Relaxed structures from a DFT study of interstitial H in amorphous In-Ga-Zn oxide (In:Ga:Zn = 5:1:6)

They can include metastable forms and reference structures, such as a clean host or a free molecule. Learned potentials proposed many of the starting structures, and made any amorphous part.

A periodic cell (Ga6HIn30O90Zn36, charge +1), relaxed in r2SCAN:
163
Lattice="12.7773 0 0 0 12.7773 0 0 0 12.7773" pbc="T T T"
O 1.14 6.5 0.039
O 12.562 3.988 0.086
In 2.002 4.582 0.076
O 11.839 8.295 0.066
Zn 5.032 8.681 0.089
O 7.657 0.169 0.296
Zn 4.214 12.047 0.315
In 1.188 8.513 0.501
O 9.597 9.789 0.479
Zn 9.126 11.639 0.62
In 8.454 5.225 0.674
O 4.228 4.119 0.842
O 7.976 7.197 0.937
Zn 5.021 2.363 1.084
O 10.532 5.514 1.377
O 2.559 12.561 1.39
O 10.039 2.01 1.454
Zn 11.783 12.668 1.513
O 6.785 2.306 1.684
O 12.573 10.836 1.714
In 11.492 3.379 1.789
In 1.963 1.869 1.899
O 5.534 8.778 1.946
In 11.139 9.318 1.875
O 5.369 11.974 1.981
Zn 6.847 0.425 2.086
O 12.707 1.568 2.247
O 1.955 4.177 2.194
O 10.041 12.16 2.273
In 6.44 6.923 2.394
O 1.907 8.902 2.398
O 7.428 5.002 2.494
O 4.429 6.393 2.487
Ga 3.729 4.742 2.578
Zn 3.736 8.28 2.723
O 3.867 1.884 2.783
O 12.246 7.574 2.82
Zn 5.924 10.356 3.01
Ga 11.167 6.109 3.065
Zn 1.15 10.711 3.062
Zn 9.662 1.246 3.23
Zn 7.323 3.163 3.241
In 3.68 12.361 3.295
O 11.954 4.489 3.458
O 7.956 0.337 3.727
O 10.172 9.536 3.701
Zn 9.001 11.314 3.743
O 4.071 10.32 3.781
O 9.147 3.296 3.98
Zn 1.037 4.305 3.966
O 1.528 12.389 4.13
Zn 0.033 1.06 4.174
Zn 8.69 8.378 4.244
O 7.435 10.148 4.177
Zn 8.411 5.306 4.255
O 9.881 6.589 4.255
O 7.216 7.121 4.287
In 0.982 7.838 4.287
O 3.796 4.256 4.353
O 1.331 2.471 4.547
Ga 4.41 2.457 4.587
O 3.125 7.676 4.566
O 4.903 0.51 4.764
O 0.56 9.886 4.823
O 10.984 1.133 4.859
O 6.255 2.824 4.923
O 1.246 5.842 5.186
In 6.971 0.835 5.473
In 11.245 9.894 5.477
In 3.836 9.354 5.607
In 10.154 3.052 5.753
In 3.356 5.882 5.833
O 9.495 11.216 5.758
O 11.899 7.935 5.99
Zn 10.451 6.54 6.137
In 1.228 11.575 6.152
O 3.732 2.233 6.349
Ga 1.925 2.268 6.254
O 8.137 5.1 6.266
In 7.52 10.292 6.344
O 11.132 4.729 6.436
In 6.929 7.073 6.38
O 8.63 8.406 6.355
O 3.188 11.105 6.443
Zn 6.493 4.009 6.468
O 5.377 5.752 6.458
Zn 4.338 12.631 6.496
In 10.387 0.038 6.735
O 8.493 1.608 6.683
Zn 0.191 5.168 6.713
O 5.654 8.872 6.663
O 6.406 12.034 6.789
H 12.198 8.107 6.944
O 12.02 11.31 6.913
O 1.26 0.747 7.121
O 2.869 7.981 7.147
O 0.998 3.466 7.294
O 10.795 2.011 7.542
O 3.222 4.965 7.738
Zn 8.829 5.329 8.113
O 10.198 6.775 8.097
Zn 4.467 2.342 8.281
O 5.991 3.505 8.316
O 4.34 0.35 8.394
In 12.561 2.251 8.431
Zn 5.008 5.191 8.421
Ga 1.511 7.779 8.399
In 4.498 8.408 8.442
O 12.598 8.496 8.436
O 7.942 10.153 8.432
O 0.732 6.064 8.458
O 7.46 6.79 8.633
In 8.91 8.313 8.627
Zn 5.761 11.808 8.648
In 8.883 1.845 8.786
Zn 12.59 10.404 8.761
O 1.631 11.004 8.835
O 9.767 12.713 8.842
In 2.255 0.221 9.045
In 1.938 4.329 9.213
Zn 11.785 6.685 9.206
O 8.992 3.861 9.299
O 4.703 10.25 9.321
O 2.89 2.326 9.524
O 4.87 6.733 9.572
O 0.302 0.826 9.822
O 2.571 8.299 9.841
O 0.057 3.637 9.992
In 8.903 11.134 9.992
O 11.289 10.672 10.147
Zn 6.618 6.893 10.447
O 6.803 11.89 10.388
In 2.827 10.359 10.535
Zn 10.556 4.059 10.626
O 9.225 9.002 10.624
In 11.398 12.687 10.642
O 7.627 1.839 10.672
Zn 7.53 3.844 10.692
O 11.003 5.935 10.787
Zn 3.246 6.818 10.85
O 10.765 2.057 10.938
Zn 5.929 10.208 10.87
O 2.865 4.938 10.993
O 2.696 12.486 11.136
Zn 3.334 1.611 11.31
O 6.574 8.545 11.513
Ga 6.618 0.535 11.569
In 0.122 2.253 11.616
O 6.705 5.294 11.624
Zn 10.935 9.391 11.552
O 9.607 12.34 11.622
O 1.415 10.099 12.046
O 9.06 3.842 12.11
O 4.407 10.391 12.125
O 4.982 1.078 12.268
In 9.175 1.711 12.376
Zn 8.303 8.566 12.421
O 12.509 0.281 12.479
Zn 5.016 5.468 12.502
O 2.044 2.4 12.586
In 11.884 6.121 12.611
O 4.041 7.103 12.552
Zn 1.338 11.932 12.669

A periodic cell (Ga6HIn30O90Zn36, charge +1), relaxed in HSE06:
163
Lattice="12.7773 0 0 0 12.7773 0 0 0 12.7773" pbc="T T T"
O 12.568 3.985 0.074
In 1.991 4.582 0.07
O 1.134 6.5 0.082
O 11.845 8.303 0.07
Zn 5.053 8.676 0.086
O 7.68 0.198 0.294
Zn 4.24 12.038 0.323
In 1.181 8.514 0.504
O 9.6 9.783 0.492
Zn 9.145 11.645 0.616
In 8.478 5.221 0.696
O 4.221 4.103 0.834
O 7.95 7.173 0.915
Zn 5.021 2.352 1.077
O 10.546 5.532 1.365
O 2.577 12.562 1.389
O 10.032 2.056 1.466
Zn 11.806 12.652 1.514
O 6.76 2.299 1.723
O 12.568 10.819 1.733
In 11.523 3.375 1.769
In 1.972 1.859 1.871
In 11.141 9.312 1.881
O 5.528 8.758 1.957
O 5.382 11.97 1.992
Zn 6.861 0.423 2.094
O 12.726 1.568 2.237
O 1.959 4.164 2.178
O 10.046 12.182 2.267
In 6.451 6.913 2.402
O 1.911 8.874 2.392
O 7.453 5.004 2.502
O 4.453 6.362 2.48
Ga 3.73 4.722 2.568
Zn 3.737 8.237 2.718
O 3.847 1.876 2.79
O 12.238 7.577 2.833
Zn 5.912 10.336 3.025
Ga 11.167 6.107 3.062
Zn 1.162 10.691 3.063
Zn 9.664 1.258 3.232
Zn 7.322 3.171 3.259
In 3.693 12.367 3.291
O 11.959 4.489 3.425
O 7.963 0.343 3.745
O 10.183 9.544 3.701
O 4.062 10.334 3.794
Zn 9.014 11.323 3.755
O 9.132 3.3 4.031
Zn 1.037 4.303 3.951
O 1.529 12.382 4.125
Zn 0.043 1.069 4.165
O 7.441 10.159 4.186
O 3.791 4.251 4.343
Zn 8.422 5.312 4.277
O 9.889 6.592 4.252
O 7.216 7.13 4.282
In 0.989 7.836 4.27
Zn 8.694 8.389 4.263
O 1.311 2.483 4.571
Ga 4.403 2.452 4.59
O 3.122 7.671 4.57
O 4.899 0.51 4.768
O 0.567 9.866 4.82
O 10.991 1.136 4.865
O 6.245 2.816 4.938
O 1.242 5.848 5.17
In 6.971 0.839 5.479
In 11.262 9.901 5.466
In 3.823 9.35 5.601
In 10.19 3.035 5.752
In 3.343 5.875 5.82
O 9.515 11.211 5.765
O 11.867 7.959 6.016
Zn 10.446 6.54 6.146
In 1.227 11.583 6.129
O 3.717 2.239 6.34
Ga 1.916 2.267 6.264
O 8.102 5.139 6.281
In 7.526 10.3 6.343
O 11.136 4.727 6.409
O 5.351 5.774 6.444
In 6.905 7.086 6.369
O 8.591 8.41 6.362
O 3.165 11.088 6.439
Zn 6.471 4.028 6.464
Zn 4.337 12.598 6.489
In 10.387 0.034 6.738
O 8.499 1.577 6.697
Zn 0.197 5.163 6.713
O 5.629 8.876 6.661
O 6.408 12.031 6.782
O 12.036 11.318 6.89
H 12.17 8.126 6.963
O 1.268 0.737 7.122
O 2.85 7.996 7.147
O 0.984 3.453 7.305
O 10.806 2.003 7.537
O 3.189 4.974 7.722
Zn 8.793 5.341 8.127
O 10.173 6.781 8.108
Zn 4.453 2.335 8.264
O 5.96 3.52 8.305
O 4.33 0.343 8.381
In 12.562 2.236 8.434
Zn 4.975 5.205 8.401
Ga 1.502 7.776 8.401
In 4.471 8.419 8.429
O 12.597 8.498 8.447
O 7.98 10.172 8.417
O 0.721 6.066 8.456
O 7.443 6.81 8.637
In 8.886 8.316 8.626
Zn 5.756 11.812 8.651
In 8.89 1.844 8.778
Zn 12.6 10.406 8.763
O 9.783 12.726 8.846
O 1.638 11.009 8.868
In 2.254 0.216 9.043
In 1.924 4.325 9.205
Zn 11.771 6.691 9.2
O 8.997 3.852 9.295
O 4.702 10.242 9.32
O 2.884 2.321 9.519
O 4.854 6.752 9.549
O 0.295 0.821 9.821
O 2.56 8.302 9.839
O 0.059 3.616 9.983
In 8.924 11.143 9.98
O 11.306 10.692 10.157
Zn 6.589 6.892 10.448
O 6.817 11.889 10.386
In 2.832 10.354 10.539
Zn 10.547 4.059 10.637
O 9.23 9.02 10.61
O 7.649 1.832 10.665
Zn 7.533 3.835 10.696
In 11.402 12.694 10.658
O 11.028 5.928 10.8
Zn 3.253 6.821 10.845
Zn 5.928 10.21 10.863
O 10.779 2.059 10.977
O 2.811 4.952 10.985
O 2.704 12.485 11.123
Zn 3.341 1.601 11.303
O 6.586 8.553 11.508
Ga 6.643 0.535 11.563
In 0.131 2.252 11.606
O 6.683 5.282 11.596
Zn 10.929 9.405 11.557
O 9.61 12.338 11.615
O 9.043 3.843 12.123
O 1.45 10.092 12.068
O 4.416 10.389 12.121
O 5.002 1.069 12.256
In 9.188 1.72 12.387
Zn 8.308 8.563 12.42
O 12.524 0.28 12.476
Zn 5.019 5.456 12.51
O 4.06 7.097 12.54
O 2.042 2.4 12.576
In 11.895 6.132 12.613
Zn 1.365 11.941 12.645

A periodic cell (Ga6In30O90Zn36), relaxed in r2SCAN:
162
Lattice="12.7773 0 0 0 12.7773 0 0 0 12.7773" pbc="T T T"
O 11.833 8.303 0.039
O 12.574 4.001 0.084
In 2.013 4.599 0.069
Zn 5.045 8.68 0.088
O 7.647 0.176 0.294
Zn 4.22 12.047 0.305
In 1.172 8.521 0.513
O 9.587 9.799 0.479
Zn 9.125 11.648 0.614
In 8.452 5.234 0.658
O 4.255 4.127 0.839
O 7.964 7.201 0.92
Zn 5.031 2.361 1.08
O 10.05 2.008 1.435
O 10.53 5.519 1.352
O 2.567 12.569 1.371
Zn 11.783 12.685 1.501
O 6.788 2.3 1.699
O 12.577 10.855 1.685
In 11.485 3.394 1.778
In 1.969 1.87 1.89
O 5.529 8.782 1.949
In 11.139 9.335 1.865
O 5.372 11.969 1.976
Zn 6.853 0.417 2.094
O 12.711 1.585 2.235
O 1.973 4.181 2.18
O 10.049 12.168 2.264
In 6.443 6.933 2.397
O 1.925 8.946 2.374
O 7.442 5.01 2.491
O 4.433 6.405 2.518
Ga 3.745 4.748 2.572
O 12.285 7.578 2.728
Zn 3.716 8.285 2.738
O 3.874 1.879 2.77
Ga 11.181 6.143 3.031
Zn 5.937 10.351 3.021
Zn 1.148 10.713 3.047
Zn 9.666 1.246 3.219
Zn 7.336 3.177 3.243
In 3.682 12.354 3.287
O 11.963 4.516 3.43
O 7.973 0.319 3.726
O 10.206 9.54 3.711
O 4.091 10.323 3.794
Zn 9.058 11.298 3.767
Zn 1.037 4.301 3.946
O 9.172 3.273 3.955
O 1.552 12.419 4.1
Zn 0.041 1.06 4.159
O 9.898 6.585 4.236
Zn 8.727 8.376 4.249
O 7.455 10.158 4.177
O 3.823 4.246 4.34
Zn 8.432 5.318 4.257
O 7.232 7.135 4.282
In 0.897 7.833 4.38
O 1.335 2.473 4.533
Ga 4.42 2.45 4.572
O 3.071 7.685 4.574
O 4.918 0.508 4.749
O 0.588 9.957 4.809
O 10.998 1.118 4.854
O 6.264 2.82 4.915
O 1.278 5.78 5.185
In 6.983 0.832 5.461
In 3.797 9.359 5.612
In 11.297 9.774 5.553
In 10.157 3.04 5.745
In 3.353 5.876 5.817
O 12.054 7.866 5.823
O 9.533 11.18 5.778
Zn 10.636 6.591 6.101
In 1.224 11.592 6.128
Ga 1.924 2.281 6.243
O 8.126 5.08 6.239
O 3.733 2.221 6.333
O 8.626 8.418 6.348
In 7.53 10.296 6.342
O 5.376 5.758 6.439
In 6.934 7.078 6.377
O 3.187 11.132 6.439
Zn 6.492 4.006 6.461
O 11.126 4.712 6.451
Zn 4.341 12.65 6.489
In 10.426 0.006 6.735
O 8.494 1.633 6.661
Zn 0.192 5.204 6.721
O 5.63 8.866 6.659
O 6.42 12.041 6.788
O 12.039 11.285 6.949
O 1.258 0.757 7.108
O 2.801 8.028 7.155
O 1.003 3.478 7.286
O 10.807 1.988 7.529
O 3.244 4.948 7.725
Zn 8.911 5.329 8.036
O 10.233 6.793 8.05
Zn 4.458 2.36 8.273
O 5.995 3.507 8.313
O 4.348 0.366 8.39
In 12.565 2.274 8.424
Zn 5.025 5.205 8.409
O 0.731 6.082 8.448
Ga 1.444 7.83 8.419
In 4.457 8.417 8.434
O 7.95 10.148 8.434
O 7.494 6.777 8.609
In 8.936 8.31 8.603
Zn 5.762 11.813 8.641
In 8.875 1.848 8.757
O 12.595 8.525 8.842
Zn 12.587 10.431 8.787
O 1.638 11.017 8.842
O 9.751 12.722 8.83
In 2.258 0.228 9.036
In 1.94 4.361 9.201
Zn 11.779 6.75 9.233
O 8.999 3.867 9.261
O 4.707 10.262 9.31
O 2.886 2.336 9.517
O 4.889 6.743 9.554
O 0.303 0.843 9.813
O 2.617 8.307 9.831
O 0.072 3.654 9.987
In 8.919 11.133 9.99
O 11.248 10.727 10.149
Zn 6.642 6.908 10.413
O 6.81 11.89 10.382
In 2.826 10.36 10.534
Zn 7.529 3.854 10.643
Zn 10.541 4.066 10.611
O 9.246 8.988 10.61
In 11.389 12.727 10.644
O 7.623 1.845 10.652
O 10.98 5.929 10.783
Zn 3.26 6.83 10.848
O 10.773 2.082 10.937
Zn 5.932 10.203 10.853
O 2.891 4.942 10.987
O 2.702 12.494 11.131
Zn 3.337 1.615 11.301
O 6.587 8.547 11.502
Zn 10.982 9.369 11.488
Ga 6.622 0.537 11.556
In 0.135 2.273 11.609
O 6.714 5.301 11.586
O 9.595 12.377 11.621
O 1.41 10.102 12.04
O 9.041 3.843 12.095
O 4.416 10.389 12.119
O 4.989 1.086 12.259
In 9.165 1.721 12.365
Zn 8.32 8.573 12.408
O 12.518 0.303 12.47
Zn 5.031 5.455 12.464
O 2.057 2.415 12.58
In 11.89 6.131 12.591
O 4.066 7.091 12.552
Zn 1.334 11.929 12.668
O 1.149 6.515 12.772

A periodic cell (Ga6HIn30O90Zn36, net moment 1 μB), relaxed in r2SCAN:
163
Lattice="12.7773 0 0 0 12.7773 0 0 0 12.7773" pbc="T T T"
In 1.856 4.724 0.046
O 12.462 4.042 0.119
O 0.978 6.644 0.124
O 11.586 8.42 0.122
Zn 5.11 8.738 0.097
O 7.669 0.097 0.305
Zn 4.273 12.034 0.38
O 4.32 4.041 0.719
In 8.33 5.124 0.721
In 0.897 8.716 0.66
Zn 9.093 11.511 0.689
O 7.801 7.061 0.805
Zn 5.158 2.351 1.08
O 9.132 9.659 1.093
O 2.605 12.615 1.342
Zn 11.712 0.101 1.446
O 10.246 1.699 1.492
O 10.432 5.531 1.516
O 6.962 2.344 1.625
O 12.773 10.603 1.715
In 2.045 1.921 1.798
In 11.383 3.407 1.834
O 5.606 8.805 1.967
O 5.43 11.99 2.03
Zn 6.894 0.448 2.097
O 2.063 4.207 2.12
In 10.986 9.577 2.12
O 4.582 6.324 2.181
O 0.03 1.631 2.255
O 10.256 11.825 2.304
Ga 3.877 4.677 2.442
O 2.003 8.714 2.428
In 6.54 6.98 2.479
O 7.457 4.998 2.647
Zn 3.825 8.146 2.591
O 3.961 1.872 2.736
O 12.213 7.668 2.744
Ga 11.194 6.194 3.146
Zn 5.993 10.361 3.088
Zn 1.235 10.548 3.18
Zn 7.434 3.11 3.293
In 3.702 12.4 3.306
Zn 9.794 1.222 3.386
O 12.029 4.562 3.435
O 8.032 0.366 3.661
O 4.095 10.356 3.753
O 9.326 3.168 3.943
Zn 1.082 4.168 3.86
Zn 9.116 11.343 3.961
O 1.591 12.277 4.131
Zn 0.155 0.989 4.157
O 4.123 4.237 4.191
In 1.174 7.565 4.154
Zn 8.379 5.401 4.336
O 10.427 9.627 4.25
O 7.521 10.14 4.272
O 9.928 6.565 4.414
O 7.293 7.178 4.394
O 1.469 2.405 4.522
O 3.418 7.486 4.468
Zn 8.841 8.446 4.488
Ga 4.567 2.434 4.593
O 4.89 0.516 4.834
O 11.12 0.978 4.855
O 6.413 2.705 4.931
O 1.01 9.635 4.959
O 1.589 5.599 5.05
In 3.764 9.281 5.488
In 7.174 0.682 5.565
O 12.347 7.212 5.623
In 3.62 5.697 5.721
In 11.872 9.254 5.825
In 9.905 3.192 5.915
O 8.898 11.897 5.912
Zn 10.673 6.348 6.243
In 1.38 11.545 6.189
Ga 2.011 2.321 6.26
O 8.425 4.872 6.296
O 3.825 2.534 6.357
O 5.628 5.538 6.486
In 6.906 7.132 6.484
O 8.611 8.443 6.513
In 7.467 10.327 6.486
O 3.31 10.984 6.532
Zn 4.362 12.567 6.536
Zn 0.369 5.364 6.571
Zn 6.766 3.73 6.651
O 5.631 8.865 6.664
O 12.076 11.256 6.734
In 10.596 12.723 6.699
O 11.333 4.503 6.752
O 8.07 2.06 6.941
O 6.311 12.042 6.914
O 1.444 0.729 6.998
O 2.838 8.004 7.023
O 1.098 3.533 7.313
O 10.644 1.926 7.482
O 3.269 5.144 7.74
O 12.629 8.848 7.833
Zn 8.888 5.34 8.205
O 10.311 6.75 8.155
Ga 1.387 7.913 8.172
Zn 4.45 2.427 8.292
In 12.248 2.792 8.332
O 4.258 0.468 8.393
Zn 5.044 5.327 8.435
O 0.687 6.199 8.438
In 4.347 8.556 8.379
O 5.976 3.607 8.611
O 7.97 10.093 8.562
O 7.517 6.747 8.671
In 8.977 8.276 8.722
Zn 12.618 10.562 8.672
O 1.617 11.196 8.8
Zn 5.653 11.953 8.763
In 8.889 1.785 8.889
O 9.803 12.673 8.888
In 2.118 0.45 9.036
In 1.966 4.433 9.184
O 8.914 3.848 9.376
Zn 11.806 6.423 9.423
O 4.648 10.336 9.354
O 4.873 6.914 9.524
O 0.136 1.15 9.63
O 2.906 2.476 9.579
O 2.434 8.429 9.68
O 12.76 3.927 9.986
O 11.357 10.717 10.074
In 8.946 11.108 10.074
Zn 7.072 3.764 10.316
H 12.189 7.946 10.281
O 6.812 11.892 10.402
Zn 6.577 6.905 10.498
In 2.77 10.473 10.515
In 11.414 12.754 10.582
O 7.598 1.833 10.73
O 9.345 9.002 10.74
Zn 10.263 4.064 10.84
Zn 3.17 7.01 10.773
Zn 5.926 10.185 10.829
O 10.661 2.064 10.921
O 2.727 5.147 10.988
O 10.766 5.907 10.956
O 2.592 12.599 11.082
Zn 11.284 9.122 11.158
Zn 3.324 1.666 11.349
In 0.048 2.391 11.53
O 6.668 5.203 11.54
O 6.665 8.588 11.51
Ga 6.605 0.507 11.594
O 9.7 12.242 11.729
O 1.375 10.144 12.028
O 4.417 10.437 12.117
O 4.98 1.057 12.284
O 12.522 0.356 12.419
O 9.203 3.704 12.441
O 4.107 7.21 12.402
In 9.139 1.629 12.464
O 1.974 2.523 12.505
Zn 5.005 5.55 12.524
Zn 8.382 8.553 12.495
Zn 1.335 11.981 12.676
In 11.727 6.231 12.757

A periodic cell (Ga6HIn30O90Zn36, net moment 1 μB), relaxed in HSE06:
163
Lattice="12.7773 0 0 0 12.7773 0 0 0 12.7773" pbc="T T T"
O 12.52 4.013 0.129
In 1.961 4.626 0.084
O 1.087 6.535 0.083
Zn 5.074 8.655 0.117
O 11.791 8.365 0.183
O 7.672 0.197 0.307
Zn 4.262 12.028 0.379
O 9.505 9.731 0.501
In 1.098 8.549 0.594
Zn 9.056 11.595 0.591
O 4.29 4.085 0.821
In 8.451 5.16 0.787
O 7.817 7.072 0.852
Zn 5.114 2.359 1.106
O 2.618 12.577 1.396
Zn 11.729 0.034 1.526
O 10.244 1.767 1.509
O 10.509 5.594 1.456
O 6.883 2.375 1.709
O 12.7 10.939 1.74
In 11.494 3.372 1.841
In 2.049 1.875 1.855
In 11.064 9.654 1.946
O 5.582 8.757 1.985
O 5.441 11.984 2.024
Zn 6.885 0.48 2.113
O 2.032 4.172 2.176
O 10.111 11.819 2.212
O 0.04 1.623 2.271
O 1.983 8.843 2.414
Ga 3.813 4.685 2.546
O 4.495 6.346 2.518
In 6.471 6.91 2.469
O 7.512 5.005 2.648
Zn 3.787 8.22 2.73
O 3.935 1.87 2.789
O 12.278 7.69 2.911
Ga 11.217 6.211 3.098
Zn 5.961 10.342 3.053
Zn 1.297 10.666 3.069
Zn 7.428 3.126 3.348
In 3.758 12.39 3.33
Zn 9.8 1.295 3.421
O 12.021 4.578 3.414
O 8.025 0.448 3.69
O 4.103 10.33 3.801
Zn 1.069 4.23 3.927
O 10.253 9.649 3.924
Zn 9.026 11.414 3.872
O 9.31 3.188 4.049
O 1.67 12.351 4.145
Zn 0.165 0.99 4.166
O 7.476 10.161 4.235
O 3.948 4.197 4.31
Zn 8.429 5.436 4.338
In 1.087 7.713 4.334
O 9.96 6.628 4.364
O 7.26 7.16 4.365
Zn 8.734 8.461 4.397
Ga 4.539 2.413 4.632
O 1.382 2.451 4.602
O 3.242 7.605 4.608
O 4.975 0.502 4.807
O 11.147 0.767 4.799
O 0.861 9.822 4.863
O 6.364 2.752 4.985
O 1.42 5.717 5.159
In 11.625 9.615 5.43
In 7.186 0.73 5.582
In 3.825 9.344 5.598
In 3.524 5.755 5.752
O 8.936 11.855 5.868
In 9.863 3.31 6.013
O 12.238 7.746 5.986
Zn 10.705 6.535 6.196
In 1.338 11.559 6.15
Ga 1.967 2.234 6.298
O 8.337 4.944 6.31
O 3.783 2.292 6.389
In 6.903 7.133 6.45
O 8.597 8.478 6.439
In 7.47 10.361 6.43
O 5.534 5.629 6.475
O 3.268 11.067 6.52
Zn 4.377 12.629 6.533
O 11.262 4.704 6.641
Zn 6.733 3.765 6.663
Zn 0.363 5.159 6.692
O 5.641 8.883 6.696
In 10.582 12.732 6.699
O 12.03 11.154 6.83
O 8.139 2.076 6.943
O 6.331 12.073 6.902
O 1.323 0.679 7.088
O 2.87 8.056 7.177
O 10.73 1.973 7.442
O 1.053 3.419 7.371
H 12.382 8.242 7.465
O 3.216 5.038 7.718
O 10.277 6.83 8.141
Zn 8.889 5.405 8.191
Zn 4.451 2.35 8.326
O 4.274 0.39 8.444
Zn 4.991 5.286 8.393
Ga 1.565 7.748 8.42
O 12.662 8.553 8.383
In 12.39 2.455 8.459
O 0.755 6.074 8.508
In 4.454 8.521 8.461
O 7.945 10.158 8.491
O 5.953 3.578 8.564
O 7.501 6.809 8.618
In 8.945 8.343 8.65
Zn 12.591 10.473 8.772
Zn 5.695 11.884 8.752
O 9.853 12.692 8.832
In 8.963 1.811 8.893
O 1.613 11.054 8.882
In 2.183 0.286 9.072
In 1.996 4.319 9.239
O 8.947 3.882 9.332
Zn 11.781 6.327 9.261
O 4.658 10.305 9.397
O 4.867 6.833 9.539
O 2.9 2.367 9.585
O 0.218 0.947 9.743
O 2.525 8.337 9.885
O 0.073 3.74 10.015
In 8.924 11.15 9.999
O 11.334 10.683 10.192
Zn 7.101 3.747 10.257
Zn 6.604 6.878 10.446
O 6.811 11.892 10.433
O 9.25 9.011 10.631
In 2.792 10.41 10.595
In 11.414 12.709 10.649
O 7.622 1.843 10.685
Zn 10.29 4.097 10.809
O 10.696 2.077 10.891
O 10.924 5.924 10.897
Zn 3.27 6.883 10.885
Zn 5.919 10.215 10.908
O 2.847 5.002 11.018
O 2.626 12.517 11.14
Zn 3.317 1.595 11.365
O 6.665 5.182 11.451
O 6.58 8.541 11.493
Ga 6.628 0.549 11.583
In 0.075 2.323 11.609
Zn 10.921 9.393 11.597
O 9.617 12.339 11.625
O 1.417 10.099 12.11
O 4.411 10.383 12.174
O 4.997 1.068 12.294
O 9.171 3.756 12.387
Zn 5.04 5.401 12.422
Zn 8.287 8.497 12.42
O 12.503 0.346 12.459
In 9.176 1.689 12.451
O 2.01 2.455 12.57
O 4.114 7.061 12.567
In 11.837 6.174 12.697
Zn 1.294 11.925 12.767

A periodic cell (Ga6HIn30O90Zn36, charge -1), relaxed in r2SCAN:
163
Lattice="12.7773 0 0 0 12.7773 0 0 0 12.7773" pbc="T T T"
In 1.859 4.713 0.051
O 0.976 6.626 0.105
Zn 5.099 8.712 0.079
O 12.48 4.027 0.155
O 11.582 8.436 0.182
O 7.663 0.127 0.304
Zn 4.282 12.03 0.375
In 0.903 8.689 0.623
O 4.306 4.059 0.737
Zn 9.068 11.527 0.693
In 8.387 5.09 0.807
O 7.817 7.021 0.799
Zn 5.152 2.371 1.082
O 9.097 9.675 1.091
O 2.616 12.609 1.347
O 10.254 1.731 1.477
O 10.454 5.488 1.537
Zn 11.788 12.754 1.478
O 6.934 2.357 1.665
O 12.703 10.733 1.736
In 2.054 1.917 1.814
In 11.448 3.365 1.884
O 5.613 8.808 1.944
O 5.432 11.985 2.025
Zn 6.883 0.46 2.099
O 2.056 4.208 2.135
In 10.972 9.557 2.073
O 4.551 6.359 2.241
O 0.043 1.587 2.265
O 10.2 11.873 2.318
O 1.982 8.776 2.395
Ga 3.869 4.704 2.455
In 6.523 6.97 2.454
Zn 3.812 8.198 2.586
O 3.959 1.864 2.75
O 7.448 4.995 2.686
O 12.247 7.627 2.748
Zn 6.01 10.357 3.069
Ga 11.212 6.172 3.173
Zn 1.214 10.569 3.16
Zn 7.443 3.095 3.329
In 3.71 12.386 3.308
Zn 9.803 1.186 3.351
O 12.039 4.54 3.485
O 8.018 0.376 3.665
O 4.112 10.338 3.745
O 9.337 3.143 3.94
Zn 1.108 4.175 3.89
Zn 9.111 11.341 3.953
O 1.605 12.275 4.141
Zn 0.16 0.975 4.176
O 4.095 4.238 4.205
In 1.168 7.57 4.152
O 10.431 9.614 4.208
O 7.52 10.147 4.27
Zn 8.363 5.419 4.359
O 9.925 6.562 4.413
O 7.284 7.2 4.375
O 1.465 2.399 4.531
O 3.374 7.506 4.453
Zn 8.836 8.454 4.469
Ga 4.554 2.432 4.596
O 4.898 0.502 4.833
O 11.121 0.978 4.854
O 1.005 9.645 4.936
O 6.394 2.71 4.952
O 1.583 5.605 5.083
In 3.764 9.28 5.486
In 7.168 0.682 5.559
O 12.334 7.215 5.609
In 3.608 5.718 5.742
In 11.868 9.26 5.8
In 9.924 3.185 5.905
O 8.908 11.89 5.905
In 1.374 11.527 6.2
Ga 1.994 2.314 6.273
O 8.421 4.874 6.295
Zn 10.675 6.363 6.251
O 3.812 2.491 6.355
O 5.621 5.567 6.475
In 6.91 7.145 6.472
O 8.614 8.457 6.499
In 7.473 10.337 6.485
O 3.311 10.978 6.535
Zn 4.356 12.574 6.543
Zn 0.359 5.363 6.602
Zn 6.771 3.731 6.657
O 5.635 8.88 6.654
O 12.066 11.258 6.721
In 10.597 12.731 6.703
O 11.314 4.517 6.764
O 8.1 2.05 6.909
O 6.314 12.049 6.92
O 1.45 0.71 7
O 2.862 7.964 7.017
O 1.081 3.52 7.326
O 10.666 1.933 7.487
O 3.299 5.08 7.745
O 12.684 8.874 7.766
Zn 8.918 5.352 8.2
O 10.319 6.787 8.162
Ga 1.395 7.897 8.163
Zn 4.449 2.434 8.284
O 4.261 0.465 8.4
In 12.236 2.816 8.385
Zn 5.069 5.324 8.438
O 0.693 6.192 8.443
In 4.354 8.567 8.372
O 5.994 3.593 8.576
O 7.519 6.753 8.644
O 7.97 10.108 8.563
In 8.967 8.29 8.72
Zn 12.606 10.537 8.684
O 1.607 11.197 8.81
Zn 5.666 11.96 8.772
In 8.88 1.78 8.865
O 9.8 12.678 8.882
In 2.115 0.451 9.04
In 1.983 4.441 9.198
O 8.92 3.839 9.341
O 4.655 10.341 9.352
Zn 11.81 6.589 9.47
O 4.86 6.923 9.509
O 0.137 1.141 9.636
O 2.919 2.471 9.584
O 2.444 8.441 9.663
O 0.062 3.902 10.034
O 11.338 10.727 10.071
In 8.976 11.1 10.083
Zn 7.1 3.748 10.32
H 12.331 8.002 10.305
O 6.819 11.882 10.412
Zn 6.575 6.912 10.473
In 2.773 10.473 10.512
In 11.421 12.753 10.588
O 7.59 1.81 10.678
O 9.349 8.994 10.737
Zn 10.222 4.076 10.846
Zn 3.157 7.028 10.769
Zn 5.934 10.18 10.833
O 10.68 2.089 10.94
O 2.799 5.134 11.011
O 10.768 5.879 10.975
Zn 11.311 9.044 11.108
O 2.605 12.598 11.084
Zn 3.334 1.67 11.348
O 6.562 5.2 11.431
O 6.66 8.575 11.505
Ga 6.61 0.512 11.585
In 0.05 2.381 11.56
O 9.7 12.26 11.733
O 1.389 10.151 12.042
O 4.416 10.432 12.112
O 4.987 1.066 12.286
O 9.005 3.692 12.343
O 12.533 0.348 12.422
Zn 4.911 5.497 12.38
O 4.055 7.202 12.425
In 9.157 1.627 12.461
O 1.99 2.513 12.523
Zn 8.383 8.535 12.495
Zn 1.356 11.995 12.665
In 11.72 6.229 12.754
